Relaxed structures: In0.4375Al0.5625As0.5Sb0.5/InAs on GaSb(110)

Each layer is strained to the substrate's lattice, and an alloy is one quasirandom cell.

Bulk In0.4375Al0.5625As0.5Sb0.5, strained in its (110) plane (9 Al, 8 As, 7 In and 8 Sb atoms), relaxed in r2SCAN+rVV10:
32
Lattice="8.6394 0 0 0 12.218 0 0 0 8.5756" pbc="T T T"
In 8.585 0.041 1.038
Sb 2.104 4.408 1.006
In 4.268 6.146 1.021
As 6.421 10.734 1.01
Sb 6.518 4.541 1.108
Sb 2.224 10.614 1.107
In 0.043 6.277 1.167
Al 4.409 12.162 1.163
As 4.365 1.276 3.266
As 8.613 1.355 3.35
In 2.183 2.807 3.281
Sb 4.237 7.685 3.333
In 6.545 9.286 3.266
In 6.474 2.91 3.361
As 0.062 7.732 3.366
Al 2.051 9.198 3.392
As 6.523 4.714 5.312
Al 8.556 6.167 5.283
As 2.128 10.766 5.327
Al 4.309 12.078 5.291
Sb 2.144 4.624 5.417
Al 4.433 6.037 5.377
As 6.504 10.851 5.437
Al 0.01 12.169 5.372
As 0.058 1.453 7.347
Al 2.167 9.301 7.335
Al 2.042 2.903 7.427
In 6.57 3.032 7.353
Sb 4.358 7.797 7.357
Sb 8.601 7.817 7.397
Sb 4.257 1.406 7.473
Al 6.468 9.419 7.469

A superlattice of the two layers (18 Al, 48 As, 46 In and 16 Sb atoms), relaxed in r2SCAN:
128
Lattice="8.6394 0 0 0 12.218 0 0 0 34.3247" pbc="T T T"
In 4.294 6.215 1.013
Al 4.411 0.027 1.147
In 8.568 0.049 1.12
Sb 2.133 4.505 1.077
Sb 6.506 4.564 1.099
As 6.396 10.774 1.104
In 0.027 6.307 1.161
Sb 2.237 10.69 1.222
As 4.367 1.335 3.274
In 2.185 2.859 3.327
Sb 4.241 7.738 3.347
As 8.608 1.417 3.401
In 6.47 2.977 3.388
As 0.053 7.787 3.365
In 6.536 9.349 3.352
Al 2.054 9.247 3.465
As 6.524 4.772 5.346
Al 8.555 6.228 5.291
Al 4.307 12.142 5.308
Al 0.012 0.02 5.425
Al 4.431 6.09 5.395
As 2.127 10.826 5.387
Sb 2.139 4.684 5.459
As 6.504 10.923 5.498
As 0.06 1.521 7.398
In 6.568 3.098 7.398
Sb 4.357 7.85 7.381
Sb 8.6 7.876 7.407
Al 2.167 9.356 7.384
Sb 4.253 1.474 7.484
Al 2.041 2.972 7.477
Al 6.466 9.474 7.509
Sb 2.108 4.465 9.642
In 4.268 6.21 9.635
As 6.42 10.794 9.614
Al 4.409 0.004 9.738
In 8.589 0.094 9.654
Sb 6.519 4.605 9.734
Sb 2.229 10.669 9.725
In 0.048 6.338 9.753
As 4.367 1.327 11.835
In 2.186 2.856 11.923
As 0.06 7.804 11.944
In 6.542 9.357 11.872
As 8.611 1.411 11.964
In 6.471 2.97 11.992
Sb 4.238 7.747 11.955
Al 2.053 9.262 12.013
Al 8.562 6.228 13.842
As 6.527 4.777 13.949
Al 4.306 12.136 13.857
Al 0.02 0.029 13.996
Sb 2.133 4.689 14.044
Al 4.425 6.095 14
As 2.128 10.812 13.964
As 6.509 10.906 14.055
Sb 4.238 1.572 15.937
As 0.086 1.549 15.974
In 6.583 3.129 16.033
Sb 4.34 7.807 16.021
Sb 8.623 7.802 15.984
Al 2.158 9.349 15.987
Al 6.486 9.388 16.029
Al 2.04 3.063 16.14
As 2.153 10.628 18.1
As 6.501 10.661 18.129
In 0.017 12.206 18.136
As 2.134 4.479 18.154
As 6.492 4.562 18.232
In 4.297 6.042 18.213
In 0.013 6.078 18.222
In 4.318 12.149 18.211
As 0.003 1.466 20.321
In 2.157 2.991 20.334
In 6.481 2.984 20.339
In 2.158 9.11 20.282
In 6.483 9.095 20.278
As 4.317 1.466 20.356
As 0.009 7.584 20.372
As 4.311 7.578 20.35
As 2.163 10.631 22.446
As 6.477 10.619 22.446
As 2.163 4.524 22.479
As 6.478 4.522 22.484
In 0 6.044 22.514
In 4.321 6.051 22.499
In 8.636 12.141 22.463
In 4.323 12.151 22.502
As 8.637 1.456 24.614
In 2.159 2.977 24.617
In 6.48 2.982 24.623
As 4.32 7.589 24.634
In 2.159 9.108 24.607
In 6.481 9.109 24.616
As 4.322 1.457 24.658
As 0 7.585 24.654
As 2.159 4.522 26.755
As 6.48 4.524 26.762
In 0.001 6.046 26.8
In 4.319 6.042 26.766
As 2.158 10.63 26.767
As 6.482 10.629 26.78
In 0.001 12.155 26.775
In 4.319 12.152 26.82
As 0.003 1.475 28.92
In 2.158 3.003 28.905
In 6.48 2.99 28.901
As 4.317 7.571 28.911
In 2.158 9.092 28.914
In 6.482 9.081 28.922
As 4.316 1.475 28.974
As 0.003 7.558 28.966
As 2.163 10.647 31.044
As 2.166 4.522 31.063
As 6.471 4.513 31.052
In 4.327 6.048 31.06
In 8.629 6.042 31.142
As 6.476 10.637 31.056
In 8.634 12.139 31.057
In 4.326 12.153 31.131
In 2.176 2.905 33.141
As 8.628 1.443 33.202
In 6.467 2.94 33.158
As 4.33 7.649 33.155
As 8.617 7.671 33.242
In 2.163 9.14 33.198
In 6.461 9.206 33.266
As 4.336 1.37 33.367
